Relaxed surfaces of LaNi2ZnAl4 (Immm)

Miller indices refer to the conventional cell with roughly a = 4.0 Å, b = 7.1 Å, c = 9.7 Å. A slab's termination, or an adsorbate's site, needn't be the most stable one. Unless it was free, the lattice is the bulk crystal's, which may come from another functional.

A (103) slab with Al4La3Zn3 beyond the crystal's formula (16 Al, 6 La, 6 Ni and 6 Zn atoms), relaxed in r2SCAN:
34
Lattice="7.0326 0 0 -3.5163 7.6684 0 0 0 28.1423" pbc="T T F"
La 0 2.195 8.264
Zn 3.516 1.575 9.301
Zn 3.516 6.271 10.133
Al 2.199 3.647 10.208
Al 4.834 3.647 10.208
La 0 6.084 10.414
Al 1.39 0.83 10.589
Al 5.642 0.83 10.589
Ni 0 2.911 10.869
Ni 3.516 4.745 11.977
Al -1.326 4.095 12.805
Al 1.326 4.095 12.805
Al -2.191 6.745 12.774
Al 2.191 6.745 12.774
Zn 0 1.669 12.875
La 3.516 1.578 12.954
Ni 0 6.103 13.51
Ni 0 0.168 14.632
La 3.516 4.693 15.189
Al 1.326 2.176 15.337
Al 5.707 2.176 15.337
Zn 0 4.602 15.267
Al -1.326 7.195 15.369
Al 1.326 7.195 15.369
Ni 3.516 1.526 16.165
Ni 0 3.36 17.273
Al -1.39 5.441 17.554
Al 1.39 5.441 17.554
La 0 0.186 17.729
Al 2.199 2.624 17.935
Al 4.834 2.624 17.935
Zn 3.516 0 18.009
Zn 3.516 4.696 18.841
La 0 4.076 19.878

A (103) slab with La2 beyond the crystal's formula (16 Al, 6 La, 8 Ni and 4 Zn atoms), relaxed in r2SCAN:
34
Lattice="7.0326 0 0 -3.5163 7.6684 0 0 0 28.1423" pbc="T T F"
La 3.516 6.679 8.287
Ni 0 6.173 9.681
Al 2.224 0.442 10.223
Al 4.808 0.442 10.223
Zn 3.516 3.255 10.159
La 0 2.984 10.444
Al -2.086 5.434 10.599
Al 2.086 5.434 10.599
Ni 3.516 7.535 10.868
Ni 3.516 1.676 11.935
Al 1.337 1.009 12.803
Al 5.695 1.009 12.803
Al 2.191 3.664 12.775
Al 4.842 3.664 12.775
Zn 3.516 6.237 12.839
La 0 6.139 12.96
Ni 0 3.005 13.509
Ni 3.516 4.761 14.634
La 3.516 1.627 15.182
Zn 0 1.528 15.303
Al -2.179 6.756 15.339
Al 2.179 6.756 15.339
Al -1.325 4.102 15.367
Al 1.325 4.102 15.367
Ni 0 6.09 16.208
Ni 0 0.23 17.274
Al 1.431 2.332 17.543
Al 5.602 2.332 17.543
La 3.516 4.782 17.698
Al -1.292 7.323 17.919
Al 1.292 7.323 17.919
Zn 0 4.511 17.984
Ni 3.516 1.593 18.461
La 0 1.087 19.855

A (103) slab with Al8La6Zn4 beyond the crystal's formula (32 Al, 12 La, 12 Ni and 10 Zn atoms), relaxed in r2SCAN:
66
Lattice="8.4362 0 0 -2.5736 12.7852 0 0 0 28.1423" pbc="T T F"
La 4.741 5.207 8.265
La -0.543 12.208 8.288
Zn 2.888 2.542 9.32
Zn 7.171 0.554 10.133
Zn 1.751 7.015 10.104
Al -1.381 6.912 10.182
Al -0.277 9.322 10.191
Al 4.241 0.492 10.289
Al 5.348 2.844 10.262
La 0.021 3.854 10.426
Al 4.297 7.285 10.497
La 2.92 10.272 10.456
Al 6.055 11.207 10.536
Al 1.345 0.954 10.718
Al 3.104 4.749 10.684
Ni 5.593 5.157 10.86
Ni 0.083 11.576 10.869
Ni 0.265 7.614 11.869
Ni 5.804 1.206 12.017
Al 2.639 7.967 12.732
Al -0.282 1.604 12.823
Al 6.106 3.478 12.846
Al 1.525 5.573 12.769
Zn 4.453 5.715 12.843
Al 7.212 5.901 12.768
Al 0.58 9.861 12.779
Al 4.487 11.971 12.784
La 5.803 8.934 12.913
Zn -1.078 12.089 12.87
Al 1.696 12.292 12.857
La 2.914 2.552 13.008
Ni 0.038 3.869 13.538
Ni 2.962 10.232 13.478
Ni 3.088 6.303 14.604
Ni -2.409 12.725 14.664
La 0.213 7.62 15.134
La 5.759 1.238 15.229
Zn 7.11 4.457 15.3
Al 5.457 6.693 15.297
Al 3.409 8.568 15.32
Al -1.143 10.665 15.286
Zn 1.631 10.868 15.272
Al 2.547 0.31 15.364
Al 0.487 2.205 15.41
Al 4.351 4.271 15.374
Al 1.602 4.599 15.373
Al 4.502 10.986 15.359
Ni 5.758 8.965 16.125
Ni 2.861 2.558 16.273
Ni 5.97 5.015 17.283
Ni 0.47 11.38 17.273
Al 1.782 9.218 17.425
Al 0.023 5.423 17.458
Al 7.266 2.886 17.646
Al 2.934 11.75 17.606
La 3.105 6.317 17.717
La -2.367 12.685 17.687
Al 6.215 7.327 17.88
Al -1.114 9.679 17.853
Al 3.404 0.849 17.952
Zn 1.376 3.157 18.038
Al 4.508 3.26 17.96
Zn 4.392 9.618 18.009
Zn 0.238 7.63 18.822
La 6.821 4.964 19.877
La 1.096 10.749 19.855

A (103) slab with LaZn5 beyond the crystal's formula (16 Al, 5 La, 8 Ni and 9 Zn atoms), relaxed in r2SCAN:
38
Lattice="7.0326 0 0 -3.5163 7.6684 0 0 0 25.735" pbc="T T F"
Al 2.207 3.485 7.939
Al 4.826 3.485 7.939
Zn 3.516 6.407 7.881
La 0 6.025 8.003
Zn 1.287 0.955 8.083
Zn 5.746 0.955 8.083
Ni 0 3.068 8.52
Ni 3.516 4.719 9.571
Al -2.196 6.707 10.33
Al 2.196 6.707 10.33
Zn 0 1.683 10.422
Al -1.327 4.107 10.423
Al 1.327 4.107 10.423
La 3.516 1.537 10.451
Ni 0 6.135 11.05
Ni 0 0.135 12.142
Al 1.323 2.178 12.814
Al 5.71 2.178 12.814
Zn 0 4.679 12.868
La 3.516 4.679 12.868
Al -1.323 7.179 12.921
Al 1.323 7.179 12.921
Ni 3.516 1.554 13.593
Ni 0 3.222 14.685
Zn 3.516 0.006 15.313
La 0 0.152 15.284
Al -1.327 5.25 15.312
Al 1.327 5.25 15.312
Al 2.196 2.65 15.405
Al 4.836 2.65 15.405
Ni 3.516 4.639 16.164
Ni 0 6.289 17.215
Zn 2.23 0.734 17.652
Zn 4.803 0.734 17.652
La 0 3.333 17.732
Al -2.207 5.872 17.796
Al 2.207 5.872 17.796
Zn 3.516 2.951 17.854

A (103) slab with Al4LaZn3 beyond the crystal's formula (20 Al, 5 La, 8 Ni and 7 Zn atoms), relaxed in r2SCAN:
40
Lattice="7.0326 0 0 -3.5163 7.6684 0 0 0 27.0336" pbc="T T F"
Zn 3.516 1.513 7.694
Al 2.195 3.582 8.511
Al 4.838 3.582 8.511
Zn 3.516 6.349 8.478
Al 1.294 0.946 8.602
Al 5.739 0.946 8.602
La 0 6.094 8.629
Ni 0 3.016 9.155
Ni 3.516 4.754 10.211
Zn 0 1.61 11.009
Al -1.327 4.102 11.05
Al 1.327 4.102 11.05
Al -2.187 6.754 10.963
Al 2.187 6.754 10.963
La 3.516 1.557 11.14
Ni 0 6.116 11.697
Ni 0 0.132 12.809
Al 1.318 2.173 13.474
Al 5.715 2.173 13.474
Zn 0 4.679 13.517
La 3.516 4.679 13.517
Al -1.318 7.185 13.559
Al 1.318 7.185 13.559
Ni 3.516 1.557 14.224
Ni 0 3.241 15.336
La 0 0.132 15.894
Zn 3.516 0.079 16.024
Al -1.327 5.256 15.984
Al 1.327 5.256 15.984
Al 2.187 2.603 16.071
Al 4.846 2.603 16.071
Ni 3.516 4.603 16.822
Ni 0 6.342 17.878
Al 2.222 0.743 18.431
Al 4.81 0.743 18.431
La 0 3.264 18.405
Al -2.195 5.775 18.523
Al 2.195 5.775 18.523
Zn 3.516 3.009 18.556
Zn 0 0.177 19.34

A (103) slab with La2 beyond the crystal's formula (32 Al, 10 La, 16 Ni and 8 Zn atoms), relaxed in r2SCAN:
66
Lattice="8.4362 0 0 -2.5736 12.7852 0 0 0 28.1423" pbc="T T F"
La 7.536 0.282 8.318
Ni 0.062 3.782 9.834
Ni 3.081 10.298 9.789
Al 1.358 1.81 10.224
Zn 4.387 1.838 10.185
Al 2.389 4.215 10.295
Zn -1.022 8.245 10.299
Al 4.226 8.239 10.321
Al 5.395 10.55 10.267
La 5.667 5.154 10.43
Al 0.46 6.078 10.389
Al 1.58 8.501 10.373
La 0.156 11.526 10.464
Al 6.965 2.175 10.6
Al 3.251 12.463 10.666
Ni 8.342 0.041 10.91
Ni 2.886 6.42 10.971
Ni 2.984 2.498 11.969
Ni 5.906 8.893 11.997
Al 4.243 0.474 12.797
Al 1.477 0.796 12.828
Al 5.35 2.878 12.773
Al 3.306 4.768 12.835
Al -1.267 6.864 12.775
Zn 1.563 7.019 12.788
Al -0.173 9.256 12.796
Al -2.221 11.142 12.849
Zn 7.141 0.608 12.868
La 0.091 3.863 12.865
Al 4.406 7.176 12.857
La 2.988 10.19 12.923
Ni 5.681 5.14 13.504
Ni 0.174 11.515 13.488
Ni 0.27 7.605 14.639
Ni 5.777 1.23 14.655
La 2.963 2.555 15.22
Al -0.265 1.602 15.293
Al 6.124 3.489 15.346
Al 1.545 5.568 15.285
Al 2.645 7.977 15.307
La 5.86 8.882 15.278
Al 4.473 11.949 15.315
Zn -1.19 12.137 15.275
Al 1.708 12.27 15.345
Zn 4.388 5.725 15.354
Al 7.218 5.88 15.367
Al 0.601 9.867 15.369
Ni 0.045 3.851 16.145
Ni 2.967 10.247 16.173
Ni 3.065 6.325 17.171
Ni -2.391 12.704 17.233
Al 2.7 0.282 17.476
Al -1.014 10.57 17.542
La 5.795 1.219 17.678
La 0.284 7.591 17.713
Al 4.371 4.244 17.769
Al 1.725 4.506 17.821
Zn 6.973 4.5 17.843
Al 5.491 6.667 17.753
Al 3.562 8.529 17.847
Al 0.556 2.194 17.875
Al 4.593 10.935 17.918
Zn 1.564 10.906 17.957
Ni 5.889 8.963 18.308
Ni 2.87 2.447 18.354
La -1.585 12.463 19.824

A (103) slab with Al2La2Ni2Zn8 beyond the crystal's formula (14 Al, 5 La, 8 Ni and 11 Zn atoms), relaxed in r2SCAN:
38
Lattice="7.0326 0 0 -3.5163 7.6684 0 0 0 25.735" pbc="T T F"
Al 4.797 3.51 7.934
Zn 3.552 6.438 7.901
Zn 2.229 3.388 7.978
La 0.004 5.994 7.997
Zn 1.271 0.989 8.066
Zn 5.73 0.976 8.079
Ni -0.041 3.081 8.54
Ni 3.521 4.746 9.565
Al -2.196 6.707 10.345
Al 2.197 6.711 10.335
La 3.52 1.538 10.446
Zn 0.003 1.673 10.423
Al -1.336 4.094 10.429
Al 1.327 4.102 10.409
Ni 0 6.129 11.04
Ni 0 0.129 12.151
Al 1.32 2.173 12.811
Al 5.713 2.177 12.814
Zn 0 4.679 12.868
La 3.516 4.679 12.868
Al -1.32 7.185 12.924
Al 1.32 7.181 12.921
Ni 3.516 1.56 13.584
Ni 0 3.228 14.695
Zn 3.514 0.016 15.312
La -0.004 0.151 15.289
Al -1.327 5.256 15.326
Al 1.336 5.264 15.306
Al 4.836 2.647 15.4
Al 2.196 2.65 15.39
Ni 3.512 4.612 16.17
Ni 0.041 6.277 17.195
Zn 2.246 0.701 17.669
Zn 4.819 0.713 17.656
La -0.004 3.364 17.738
Zn 3.481 2.919 17.834
Al 2.236 5.847 17.801
Zn -2.229 5.97 17.757

A (103) slab with La2Ni2Zn10 beyond the crystal's formula (12 Al, 5 La, 8 Ni and 13 Zn atoms), relaxed in r2SCAN:
38
Lattice="7.0326 0 0 -3.5163 7.6684 0 0 0 25.735" pbc="T T F"
Zn 3.516 6.49 7.915
Zn 1.29 1.026 8.025
Zn 5.743 1.026 8.025
Zn 2.254 3.431 7.954
Zn 4.778 3.431 7.954
La 0 5.963 7.999
Ni 0 3.104 8.559
Ni 3.516 4.777 9.549
La 3.516 1.54 10.434
Zn 0 1.654 10.415
Al -1.34 4.086 10.424
Al 1.34 4.086 10.424
Al -2.202 6.708 10.359
Al 2.202 6.708 10.359
Ni 0 6.124 11.025
Ni 0 0.13 12.171
Al 1.318 2.173 12.808
Al 5.715 2.173 12.808
Zn 0 4.679 12.868
La 3.516 4.679 12.868
Al -1.318 7.185 12.927
Al 1.318 7.185 12.927
Ni 3.516 1.559 13.564
Ni 0 3.233 14.71
Zn 3.516 0.036 15.32
La 0 0.149 15.301
Al -1.34 5.272 15.311
Al 1.34 5.272 15.311
Al 2.202 2.65 15.376
Al 4.831 2.65 15.376
Ni 3.516 4.58 16.186
Ni 0 6.254 17.176
Zn 2.227 0.664 17.71
Zn 4.806 0.664 17.71
La 0 3.394 17.736
Zn 3.516 2.868 17.82
Zn -2.254 5.927 17.781
Zn 2.254 5.927 17.781

A (103) slab with Al4La5Zn beyond the crystal's formula (32 Al, 12 La, 14 Ni and 8 Zn atoms), relaxed in r2SCAN:
66
Lattice="8.4362 0 0 -2.5736 12.7852 0 0 0 28.1423" pbc="T T F"
La 7.584 1.465 8.232
La 1.434 6.082 8.202
Ni 0.125 3.809 9.617
Zn -1.034 8.198 10.08
Zn 4.422 1.906 10.165
Al 4.22 8.204 10.208
Al 2.454 4.126 10.341
Al 5.247 10.646 10.252
Al 1.33 1.864 10.398
La 5.676 5.106 10.415
Al 1.48 8.488 10.38
La 0.118 11.582 10.445
Al 3.288 12.583 10.449
Ni 8.276 0.081 10.825
Al 0.295 5.954 10.808
Ni 2.793 6.436 10.781
Al 7.02 2.3 10.882
Ni 5.908 8.894 11.808
Ni 3.012 2.487 12.042
Al 4.403 7.169 12.723
Al -0.15 9.24 12.662
Al -2.215 11.161 12.736
Al 4.274 0.476 12.774
Al -1.287 6.85 12.768
Zn 1.686 7.022 12.806
Zn 7.119 0.566 12.876
Al 1.473 0.795 12.873
Al 5.343 2.898 12.887
Al 3.305 4.759 12.865
La 2.98 10.238 12.871
La 0.1 3.843 13.125
Ni 0.151 11.519 13.44
Ni 5.654 5.169 13.574
Ni 0.296 7.576 14.569
Ni 5.8 1.226 14.703
La 5.85 8.901 15.017
La 2.971 2.507 15.272
Zn 4.265 5.722 15.336
Al 2.646 7.986 15.277
Al 0.608 9.847 15.255
Al 4.478 11.95 15.269
Zn -1.169 12.179 15.266
Al -0.27 1.584 15.407
Al 1.547 5.576 15.419
Al 7.238 5.895 15.374
Al 1.677 12.269 15.368
Al 6.101 3.505 15.48
Ni 2.939 10.257 16.101
Ni 0.043 3.851 16.334
Al 5.656 6.791 17.334
Al -1.069 10.445 17.26
Ni -2.325 12.663 17.317
Ni 3.158 6.309 17.361
Al 2.663 0.161 17.694
La 5.833 1.163 17.697
La 0.275 7.638 17.727
Al 4.621 10.88 17.744
Al 4.471 4.257 17.763
Al 3.497 8.619 17.801
Al 0.704 2.099 17.89
Al 1.731 4.54 17.934
Zn 1.529 10.838 17.978
Zn 6.985 4.547 18.063
Ni 5.826 8.936 18.526
La 4.516 6.663 19.941
La -1.634 11.279 19.91

A (103) slab with Al4LaZn3 beyond the crystal's formula (40 Al, 10 La, 18 Ni and 12 Zn atoms), relaxed in r2SCAN:
80
Lattice="8.4362 0 0 -2.5736 12.7852 0 0 0 27.0336" pbc="T T F"
Zn 2.849 2.56 7.703
Ni 5.811 8.943 8.176
Al 4.189 0.502 8.5
Zn 7.251 0.534 8.493
Al 5.277 2.9 8.505
Zn 1.756 6.938 8.493
Al 7.036 6.919 8.532
Al -0.287 9.326 8.53
Al 1.41 0.774 8.61
La 0.033 3.859 8.638
Al 3.262 4.822 8.605
Al 4.348 7.172 8.62
La 2.979 10.229 8.633
Al -2.235 11.203 8.62
Ni 5.674 5.107 9.173
Ni 0.201 11.542 9.175
Ni 5.789 1.22 10.21
Ni 0.276 7.604 10.184
Al -0.277 1.592 10.978
Al 1.544 5.565 10.967
Zn 4.383 5.726 11.01
Al 2.632 7.977 10.98
La 5.797 8.944 11.039
Al 4.466 11.98 10.993
Zn -1.119 12.117 11.012
La 2.883 2.549 11.136
Al 6.103 3.47 11.062
Al 7.213 5.881 11.051
Al 0.606 9.873 11.051
Al 1.715 12.29 11.061
Ni 0.058 3.842 11.7
Ni 2.992 10.233 11.698
Ni 3.044 6.332 12.823
Ni -2.45 12.736 12.826
Al 2.525 0.291 13.467
La 5.727 1.244 13.54
Al 4.364 4.289 13.461
Zn 7.184 4.442 13.517
Al 5.457 6.684 13.457
La 0.205 7.64 13.494
Al -1.151 10.68 13.458
Zn 1.679 10.835 13.517
Al 0.475 2.201 13.576
Al 1.569 4.595 13.572
Al 3.407 8.593 13.566
Al 4.51 10.99 13.575
Ni 2.888 2.552 14.21
Ni 5.809 8.934 14.208
Ni 5.874 5.043 15.333
Ni 0.366 11.437 15.336
La 3.05 6.336 15.898
Al 7.156 3.004 15.982
Zn 1.549 3.159 16.023
Al -0.171 5.415 15.972
Al 1.644 9.38 15.973
Zn 4.478 9.553 16.021
Al -1.107 9.69 16.041
Al 2.752 11.798 15.983
La -2.438 12.726 15.994
Al 3.3 0.908 16.054
Al 4.388 3.32 16.066
Al 6.21 7.293 16.056
Ni 5.657 1.281 16.85
Ni 0.143 7.665 16.824
Ni 0.258 3.778 17.86
Ni 3.158 10.128 17.858
Al 1.584 1.713 18.414
Al 2.671 4.063 18.429
La 5.9 5.026 18.395
Al 4.522 8.111 18.423
Al 5.593 10.467 18.414
La 0.38 11.441 18.4
Zn 4.176 1.947 18.541
Al 7.333 1.966 18.501
Al 0.655 5.985 18.528
Zn -1.319 8.351 18.54
Al 1.743 8.383 18.533
Al 3.646 12.345 18.504
Ni -2.453 12.728 18.858
Zn 3.083 6.325 19.331

A (103) slab with La2Zn2 beyond the crystal's formula (32 Al, 10 La, 16 Ni and 10 Zn atoms), relaxed in r2SCAN:
68
Lattice="7.0326 0 0 0 15.3369 0 0 0 27.0336" pbc="T T F"
Ni 0 9.145 8.225
Al 1.308 11.132 8.569
Al 5.725 11.132 8.569
Zn 0 13.869 8.641
La 0 6.087 8.725
Zn 3.516 6.336 8.67
Al 2.214 8.584 8.658
Al 4.819 8.584 8.658
La 3.516 13.565 8.708
Ni 3.516 10.673 9.24
Ni 3.516 4.713 10.36
Ni 0 12.325 10.369
Zn 0 1.75 10.884
Al 2.197 6.693 11.031
Al 4.835 6.693 11.031
Al 1.327 14.424 10.952
Al 5.706 14.424 10.952
La 3.516 1.594 11.062
Al 1.347 4.06 11.082
Al 5.686 4.06 11.082
La 0 9.172 11.071
Zn 3.516 9.199 11.055
Al 2.193 11.723 11.117
Al 4.84 11.723 11.117
Ni 0 6.081 11.667
Ni 3.516 13.801 11.684
Ni 0 0.212 12.695
Ni 3.516 7.758 12.888
Al 1.313 2.208 13.435
Al 5.72 2.208 13.435
Zn 0 4.679 13.517
La 3.516 4.679 13.517
Al 2.183 9.795 13.499
Al 4.85 9.795 13.499
La 0 12.347 13.517
Zn 3.516 12.347 13.517
Al 2.183 14.9 13.534
Al 4.85 14.9 13.534
Al 1.313 7.15 13.599
Al 5.72 7.15 13.599
Ni 3.516 1.599 14.145
Ni 0 9.145 14.338
Ni 3.516 10.894 15.349
Ni 0 3.277 15.367
Al 2.193 12.971 15.917
Al 4.84 12.971 15.917
La 0 0.186 15.962
Zn 3.516 0.159 15.979
Al 2.197 2.665 16.003
Al 4.835 2.665 16.003
Al 1.347 5.298 15.951
Al 5.686 5.298 15.951
La 3.516 7.763 15.972
Zn 0 7.608 16.149
Al 1.327 10.27 16.082
Al 5.706 10.27 16.082
Ni 3.516 4.645 16.674
Ni 0 12.37 16.664
Ni 3.516 14.022 17.793
La 0 3.27 18.309
La 3.516 11.129 18.325
Al 2.214 0.774 18.376
Al 4.819 0.774 18.376
Zn 3.516 3.021 18.364
Zn 0 10.826 18.393
Al 1.308 13.562 18.465
Al 5.725 13.562 18.465
Ni 0 0.212 18.808

A (103) slab (20 Al, 5 La, 10 Ni and 5 Zn atoms), relaxed in r2SCAN:
40
Lattice="7.0326 0 0 -3.5163 7.6684 0 0 0 27.0336" pbc="T T F"
Ni 3.516 1.562 8.2
Al 2.196 3.53 8.528
Al 4.836 3.53 8.528
Zn 3.516 6.391 8.506
Al 1.294 0.976 8.623
Al 5.739 0.976 8.623
La 0 6.109 8.632
Ni 0 3.056 9.192
Ni 3.516 4.756 10.191
Zn 0 1.596 11.016
La 3.516 1.552 11.035
Al -2.198 6.74 10.992
Al 2.198 6.74 10.992
Al -1.33 4.115 11.063
Al 1.33 4.115 11.063
Ni 0 6.131 11.703
Ni 0 0.13 12.837
Al 1.317 2.176 13.451
Al 5.716 2.176 13.451
Zn 0 4.679 13.517
La 3.516 4.679 13.517
Al -1.317 7.182 13.583
Al 1.317 7.182 13.583
Ni 3.516 1.559 14.197
Ni 0 3.226 15.33
La 0 0.137 15.999
Zn 3.516 0.093 16.017
Al 2.198 2.618 16.042
Al 4.834 2.618 16.042
Al -1.33 5.243 15.971
Al 1.33 5.243 15.971
Ni 3.516 4.602 16.843
Ni 0 6.302 17.842
Al 2.223 0.713 18.41
Al 4.81 0.713 18.41
La 0 3.249 18.401
Zn 3.516 2.966 18.527
Al -2.196 5.827 18.506
Al 2.196 5.827 18.506
Ni 0 0.127 18.834
